Relaxed surfaces of Sr3RhPt2Sn3 (P-62m)

Miller indices refer to the conventional cell with roughly a = 7.6 Å, c = 4.2 Å. A slab's termination, or an adsorbate's site, needn't be the most stable one. Unless it was free, the lattice is the bulk crystal's, which may come from another functional.

A (11-21) slab (8 Pt, 4 Rh, 12 Sn and 12 Sr atoms), relaxed in r2SCAN with the first 18 atoms held:
36
Lattice="8.7164 0 0 -1.0665 8.6509 0 0 0 25.4491" pbc="T T F"
Pt 3.292 0.437 10.555
Pt 0.031 3.32 10.555
Sr 6.296 1.355 10.798
Sr 0.574 6.415 10.798
Sn 6.27 4.721 11.242
Sn 3.918 6.801 11.242
Sr 3.035 3.433 11.498
Sn 0.815 0.921 12.038
Rh 6.583 7.445 11.983
Pt 5.486 2.918 13.411
Pt 2.225 5.802 13.411
Sr 3.835 0.245 13.653
Sr -0.226 3.836 13.653
Sn 7.179 0.631 14.097
Sn -0.252 7.203 14.097
Sr 5.23 5.914 14.354
Rh 1.128 1.276 14.839
Sn 3.009 3.403 14.894
Sr 6.998 3.947 7.843
Sr 3.062 7.428 7.843
Pt 6.345 0.812 7.975
Pt 0.03 6.397 7.975
Sn 4.07 2.254 8.38
Sn 1.739 4.315 8.38
Sr 0.801 0.906 8.552
Sn 6.256 7.075 9.095
Rh 4.325 4.891 9.265
Pt 7.665 5.42 16.351
Pt 4.442 8.27 16.351
Sr 6.075 2.71 16.635
Sr 1.946 6.361 16.635
Sn 3.06 1.159 17.035
Sn 0.776 3.179 17.035
Sr 7.429 8.401 17.228
Rh 3.473 3.927 17.359
Sn 5.223 5.906 17.624

A (11-21) slab (16 Pt, 8 Rh, 24 Sn and 24 Sr atoms), relaxed in r2SCAN with the first 30 atoms held:
72
Lattice="8.7164 0 0 2.133 17.3018 0 0 0 26.8769" pbc="T T F"
Pt 1.097 2.045 11.983
Pt 7.619 7.812 11.983
Pt 2.164 10.696 11.983
Pt 8.686 16.463 11.983
Sr 4.102 1.127 12.226
Sr 8.163 4.718 12.226
Sr 5.168 9.778 12.226
Sr 9.229 13.369 12.226
Sn 2.791 4.332 12.67
Sn 5.142 6.411 12.67
Sn 3.857 12.983 12.67
Sn 6.209 15.062 12.67
Sr 1.907 7.7 12.926
Sr 2.974 16.351 12.926
Rh 5.455 3.688 13.411
Rh 6.522 12.339 13.411
Sn 7.337 1.56 13.466
Sn 8.403 10.211 13.466
Pt 1.097 5.33 14.839
Pt 4.358 8.214 14.839
Pt 2.164 13.981 14.839
Pt 5.425 16.865 14.839
Sr 1.641 2.236 15.081
Sr 7.363 7.296 15.081
Sr 2.707 10.887 15.081
Sr 8.429 15.947 15.081
Sn 4.985 1.85 15.525
Sn 7.337 3.93 15.525
Sn 6.051 10.501 15.525
Sn 8.403 12.581 15.525
Sn 3.9 15.287 7.868
Rh 2.213 17.196 8.101
Sr 1.919 3.719 9.211
Sr 2.958 12.262 9.23
Sr 7.034 15.888 9.169
Sr 5.865 7.194 9.253
Pt 4.211 1.743 9.387
Pt 7.607 4.761 9.404
Pt 5.228 10.302 9.407
Pt 8.632 13.308 9.389
Sn 9.318 6.823 9.81
Sn 2.935 8.858 9.811
Sn 1.949 0.323 9.851
Sn 10.322 15.403 9.871
Sr 7.35 1.587 9.996
Sr 8.383 10.199 9.988
Sn 5.131 4.083 10.532
Sn 6.178 12.7 10.497
Rh 4.322 14.836 10.601
Rh 3.203 6.236 10.695
Sr 5.141 13.873 15.741
Sr 4.122 5.211 15.804
Rh 7.629 1.252 16.245
Rh 8.666 9.902 16.191
Sn 2.919 16.423 16.178
Sn 1.83 7.78 16.35
Pt 3.232 2.617 17.558
Pt 6.825 5.768 17.561
Pt 7.552 14.315 17.73
Pt 4.35 11.522 17.772
Sr 0.96 4.824 17.991
Sr 4.847 8.378 17.973
Sr 1.835 13.507 18.044
Sr 6.016 17.02 18.053
Sn 1.875 10.065 18.349
Sn 8.293 8.046 18.401
Sn 9.434 16.718 18.446
Sn 0.817 1.368 18.494
Sr 6.159 2.934 18.575
Sr 7.329 11.379 18.669
Rh 3.387 15.904 18.666
Sn 5.109 13.88 19.027

A (10-10) slab (4 Pt, 2 Rh, 6 Sn and 6 Sr atoms), relaxed in r2SCAN:
18
Lattice="4.3735 0 0 0 7.5397 0 0 0 27.3503" pbc="T T F"
Sr 0 5.408 7.773
Pt 2.187 7.501 8.534
Sn 2.187 2.823 8.825
Sr 0 0.665 10.406
Sn 2.187 5.55 10.43
Rh 0 3.79 10.455
Sn 2.187 2.848 11.949
Pt 2.187 0.005 12.573
Sr 0 5.339 13.13
Sr 0 1.569 14.221
Pt 2.187 3.775 14.778
Sn 2.187 6.617 15.402
Rh 0 0.02 16.896
Sn 2.187 1.78 16.92
Sr 0 4.434 16.945
Sn 2.187 6.593 18.526
Pt 2.187 3.732 18.816
Sr 0 1.638 19.578

A (11-20) slab (6 Pt, 3 Rh, 9 Sn and 9 Sr atoms), relaxed in r2SCAN with the first 9 atoms held:
27
Lattice="4.3735 0 0 0 13.0592 0 0 0 25.6582" pbc="T T F"
Sn 2.187 6.53 11.47
Sr 0 3.819 11.717
Sr 0 9.24 11.717
Sr 0 0 12.642
Pt 2.187 2.177 13.282
Rh 0 6.53 13.282
Pt 2.187 10.883 13.282
Sn 2.187 4.96 14.188
Sn 2.187 8.099 14.188
Sn 2.187 0 7.801
Sr 0 2.641 7.914
Sr 0 10.418 7.914
Sr 0 6.53 8.878
Rh 0 0 9.643
Pt 2.187 4.295 9.581
Pt 2.187 8.765 9.581
Sn 2.187 1.591 10.376
Sn 2.187 11.468 10.376
Sn 2.187 0 15.161
Sr 0 2.697 15.454
Sr 0 10.362 15.454
Sr 0 6.53 16.66
Pt 2.187 4.159 16.769
Pt 2.187 8.901 16.769
Rh 0 0 16.956
Sn 2.187 1.522 17.806
Sn 2.187 11.537 17.806

A (20-21) slab (8 Pt, 4 Rh, 12 Sn and 12 Sr atoms), relaxed in r2SCAN with the first 15 atoms held:
36
Lattice="7.5397 0 0 3.7699 10.9154 0 0 0 25.0011" pbc="T T F"
Sr 5.975 1.883 11.18
Pt 3.77 10.064 11.188
Sn 8.446 4.318 11.574
Sr 3.13 7.009 11.624
Rh 7.54 7.009 11.624
Sn 8.446 9.701 11.675
Sr 2.205 1.22 12.069
Pt 3.77 3.955 12.06
Sn 5.727 8.762 12.932
Pt 7.54 2.653 13.805
Sr 5.975 5.388 13.796
Sn 8.446 7.823 14.19
Rh 7.54 10.514 14.241
Sr 10.669 10.514 14.241
Sn 4.676 2.29 14.291
Sn 5.933 1.612 7.913
Sr 9.762 9.229 8.554
Sr 3.109 3.488 8.762
Pt 3.632 6.458 8.84
Sn 0.985 0.784 8.959
Sn 8.4 6.055 9.058
Rh 7.504 3.425 9.187
Pt 3.774 0.485 9.301
Sr 5.972 8.601 9.403
Sn 5.681 5.252 10.232
Sr 2.146 4.713 14.757
Pt 3.752 7.399 14.811
Sn 1.931 1.344 15.705
Pt 7.275 6.322 16.258
Sr 5.876 8.944 16.496
Rh 3.929 3.103 16.621
Sn 4.65 0.436 16.841
Sn 4.662 5.692 16.911
Pt 7.368 0.12 17.042
Sr 6.916 3.139 17.077
Sr 9.674 8.08 17.311

A (21-30) slab (10 Pt, 5 Rh, 15 Sn and 15 Sr atoms), relaxed in r2SCAN with the first 14 atoms held:
45
Lattice="4.3735 0 0 0 19.9483 0 0 0 26.9171" pbc="T T F"
Sn 2.187 5.754 11.354
Sr 0 11.292 11.611
Pt 2.187 18.523 11.813
Rh 0 14.249 12.636
Sr 0 3.791 13.055
Sr 0 7.716 13.241
Sn 2.187 15.961 13.229
Sn 2.187 1.082 13.324
Pt 2.187 9.974 13.459
Sn 2.187 12.879 13.822
Sr 0 18.416 14.079
Pt 2.187 5.7 14.281
Rh 0 1.425 15.104
Sr 0 10.915 15.523
Rh 0 0.027 8.097
Sr 0 9.529 8.093
Sr 0 13.614 8.232
Sn 2.187 1.541 8.383
Sn 2.187 6.899 8.568
Sn 2.187 18.484 8.773
Pt 2.187 15.732 8.854
Sr 0 4.211 8.95
Pt 2.187 11.435 9.374
Rh 0 7.194 10.308
Sr 0 16.677 10.607
Sn 2.187 8.91 10.746
Pt 2.187 2.933 10.816
Sr 0 0.614 10.868
Sn 2.187 13.896 10.854
Sn 2.187 3.105 15.707
Sn 2.187 8.237 15.742
Sr 0 14.854 15.698
Sn 2.187 0.024 16.235
Pt 2.187 17.149 16.18
Sr 0 5.62 16.477
Pt 2.187 12.806 16.964
Rh 0 8.555 17.533
Pt 2.187 4.47 18.069
Sn 2.187 10.19 18.105
Sn 2.187 15.274 18.203
Sr 0 18.021 18.344
Sr 0 2.22 18.421
Sn 2.187 7.205 18.604
Pt 2.187 0.147 18.853
Sr 0 12.678 19.082

A (21-31) slab (10 Pt, 5 Rh, 15 Sn and 15 Sr atoms), relaxed in r2SCAN with the first 17 atoms held:
45
Lattice="8.7164 0 0 1.128 11.4929 0 0 0 25.7886" pbc="T T F"
Sn 4.985 0.152 11.082
Sn 0.815 3.034 11.165
Pt 2.225 8.103 11.282
Rh 7.65 0.96 11.64
Sn 8.464 9.631 11.599
Pt 5.486 5.31 11.999
Sr 8.491 6.259 12.006
Sr 5.23 8.446 12.168
Sr 3.835 2.781 12.898
Sn 7.179 3.265 13.232
Sn 3.009 6.148 13.315
Pt 4.42 11.216 13.432
Sn 0.815 1.251 13.748
Rh 1.128 4.073 13.79
Pt 7.681 8.423 14.148
Sr 1.969 9.373 14.155
Sr 6.296 0.066 14.317
Sr 5.291 11.359 7.79
Sr 0.866 2.217 7.986
Pt 2.261 10.532 8.044
Sr 9.221 8.063 8.494
Sn 3.923 8.521 8.931
Sn 8.49 11.388 8.983
Pt 8.57 4.949 9.333
Sn 6.282 6.544 9.384
Rh 6.54 9.289 9.656
Sr 6.218 3.128 9.804
Sr 3.006 5.315 9.947
Pt 3.251 2.061 9.955
Sr 2.759 11.143 10.834
Sr 6.018 5.859 14.991
Sn 5.251 9.262 15.272
Sn 0.692 6.427 15.441
Pt 5.49 2.799 15.632
Sn 3.08 4.498 15.883
Rh 3.351 7.268 15.892
Pt 0.064 0.109 16.324
Sr 3.029 1.098 16.405
Sr 8.408 3.319 16.617
Pt 7.57 6.252 17.382
Sn 6.335 0.814 17.452
Sr 8.477 9.012 17.519
Sn 3.082 9.597 17.485
Rh 5.727 10.332 17.569
Sn 5.253 7.573 17.875

A (30-31) slab (12 Pt, 6 Rh, 18 Sn and 18 Sr atoms), relaxed in r2SCAN with the first 21 atoms held:
54
Lattice="7.5397 0 0 3.7699 14.6556 0 0 0 27.0914" pbc="T T F"
Sn 1.958 2.964 11.597
Pt 7.54 7.849 11.597
Pt 3.77 12.734 11.597
Sn 4.676 7.579 12.141
Sr 9.745 10.045 12.094
Rh 3.77 4.922 12.571
Sr 6.9 4.922 12.571
Sn 4.676 2.265 13.002
Sr 5.975 14.454 13.049
Pt 7.54 1.994 13.546
Sn 1.958 6.879 13.546
Pt 7.54 11.765 13.546
Sr 9.745 13.96 14.042
Sn 4.676 11.494 14.089
Rh 3.77 8.837 14.52
Sr 6.9 8.837 14.52
Sr 2.205 3.714 14.998
Sn 4.676 6.18 14.951
Pt 3.77 1.025 15.494
Pt 7.54 5.91 15.494
Sn 9.497 10.795 15.494
Sn 5.949 9.698 8.007
Pt 11.193 14.497 8.087
Sr 2.048 2.112 8.226
Sr 3.112 11.637 8.439
Sn 8.438 14.25 8.367
Rh 7.535 11.655 8.978
Sr 6.005 6.55 9.127
Sn 8.534 9.032 9.153
Pt 3.798 8.801 9.544
Sn 5.693 13.633 9.594
Pt 7.499 3.846 9.877
Sn 4.652 3.596 10.122
Sr 2.225 6.089 10.116
Rh 3.716 0.969 10.642
Sr 6.851 1.008 10.662
Sn 8.491 12.997 11.125
Sr 5.945 10.54 11.206
Sn 0.978 0.737 15.917
Sr 5.945 3.246 16.027
Sr 6.879 12.734 16.442
Rh 3.744 12.781 16.466
Sr 2.137 7.707 16.99
Sn 4.66 10.114 16.98
Pt 3.526 5.097 17.245
Pt 7.478 9.873 17.23
Sn 5.759 0.133 17.545
Rh 7.766 2.025 18.046
Sn 8.452 4.624 17.966
Sr 5.93 7.003 17.964
Sr 3.203 2.177 18.603
Sn 4.737 14.111 18.758
Sr 9.579 11.627 18.864
Pt 7.459 13.946 19.012
